Relaxed structures from a DFT study of the etch step (*NH)2(*O)SiF + HF(g) + H2O(g) → (*NH)(*O)SiF2···*NH2 + H2O(g) (HF adding across the Si-N back bond, with H2O as the proton's relay; NH in place of two of the site's O neighbours) on α-cristobalite SiO2(101) with 4.9 single silanols per nm²

They can include metastable forms and reference structures, such as a clean host or a free molecule. Learned potentials proposed many of the starting structures, and made any amorphous part.

A slab (F2H18N2O61Si32), relaxed in r2SCAN+rVV10 with the first 40 atoms held:
115
Lattice="12.8567 0 0 -2.0524 12.6918 0 0 0 25" pbc="T T F"
H 7.08 2.814 6
H 3.353 5.987 6
H -0.375 9.16 6
H 8.755 12.333 6
H 1.73 0.184 6.474
H 10.859 3.357 6.474
H 7.132 6.53 6.474
H 3.405 9.703 6.474
O 5.86 1.102 7.332
O 2.133 4.275 7.332
O 11.262 7.448 7.332
O 7.535 10.621 7.332
Si 6.589 2.542 7.355
Si 2.862 5.715 7.355
Si -0.866 8.888 7.355
Si 8.264 12.061 7.355
Si 2.254 0.295 7.843
O 9.267 0.518 7.774
Si 11.383 3.467 7.843
O 5.539 3.691 7.774
Si 7.656 6.64 7.843
O 1.812 6.864 7.774
Si 3.929 9.813 7.843
O 10.941 10.037 7.774
O 0 2.816 7.898
O 9.129 5.989 7.898
O 5.402 9.162 7.898
O 1.675 12.335 7.898
Si 5.232 0.017 8.345
O 2.383 1.84 8.29
Si 1.505 3.19 8.345
O 11.512 5.013 8.29
Si 10.634 6.363 8.345
O 7.785 8.186 8.29
Si 6.907 9.536 8.345
O 4.058 11.358 8.29
O 7.806 2.577 8.414
O 4.078 5.75 8.414
O 0.351 8.923 8.414
O 9.481 12.096 8.414
Si 9.1 1.717 8.845
Si 10.779 11.239 8.842
O 10.407 2.669 8.871
Si 5.376 4.891 8.855
O 6.682 5.844 8.865
Si 1.651 8.066 8.854
O 2.953 9.02 8.864
O -0.776 12.193 8.865
O 5.29 0.635 9.829
O 1.576 3.909 9.789
O 10.636 6.985 9.834
O 6.907 10.185 9.82
O 10.558 10.652 10.327
O 8.911 1.122 10.35
O 5.188 4.314 10.354
O 1.454 7.507 10.357
O 0.406 2.11 11.189
Si 4.708 0.391 11.314
Si 1.006 3.61 11.258
O 9.355 5.252 11.334
Si 10.048 6.72 11.312
O 5.519 8.572 11.343
Si 6.288 10 11.301
O 1.868 11.655 11.288
O 3.647 1.593 11.617
O -0.108 4.705 11.66
O 9.003 7.892 11.691
O 5.37 11.258 11.686
O 11.121 0.797 11.803
Si 9.597 1.295 11.788
Si -1.695 10.796 11.818
Si 5.728 4.509 11.87
Si 2 7.656 11.876
O -0.229 10.135 11.904
O 7.203 3.878 12.038
O 3.477 7.035 12.017
O -1.502 12.352 12.227
Si 12.642 1.074 12.258
O 5.846 6.071 12.253
O 2.118 9.204 12.342
O 7.551 9.997 12.344
Si 1.27 10.58 12.333
O 9.51 2.788 12.356
O 2.182 3.69 12.36
Si 8.727 4.218 12.418
O 11.264 6.778 12.373
Si 5.001 7.442 12.387
N 5.894 0.47 12.524
Si 3.432 2.738 12.74
Si -0.312 5.88 12.768
O 0.991 6.833 12.839
Si 8.831 9.088 12.781
O 10.14 10.045 12.818
O 4.744 3.679 12.859
H 7.447 11.992 12.898
N 8.911 0.138 12.985
Si 5.071 12.134 13.125
H 5.747 1.221 13.188
O -0.162 1.726 13.749
O 1.308 11.308 13.794
H 9.109 0.529 13.908
O 8.82 4.825 13.911
O 5.229 7.964 13.905
F 4.758 10.736 13.931
H 4.997 8.888 14.078
H 0.707 1.711 14.173
O 3.032 2.024 14.152
O -0.688 5.217 14.204
H 3.351 1.124 14.288
H 9.686 5.068 14.257
O 8.629 8.523 14.278
H -0.289 4.37 14.423
H 7.805 8.062 14.466
F 7.153 0.23 14.598
H 1.405 10.751 14.569
